Relaxed crystal structures

Ti5Ru (C2/m), relaxed in r2SCAN:
{"group": "C2/m", "cell": {"a": 9.702, "b": 4.458, "c": 5.508, "beta": 125.53}, "sites": [["Ru", "2a", 0, 0, 0], ["Ti", "2c", 0, 0, 0.5], ["Ti", "4i", 0.3456, 0, 0.0055], ["Ti", "4i", 0.3003, 0, 0.4451]]}

Ti5Os (C2/m), relaxed in r2SCAN:
{"group": "C2/m", "cell": {"a": 9.715, "b": 4.452, "c": 5.498, "beta": 125.15}, "sites": [["Os", "2a", 0, 0, 0], ["Ti", "2c", 0, 0, 0.5], ["Ti", "4i", 0.3452, 0, 0.0057], ["Ti", "4i", 0.3018, 0, 0.4509]]}
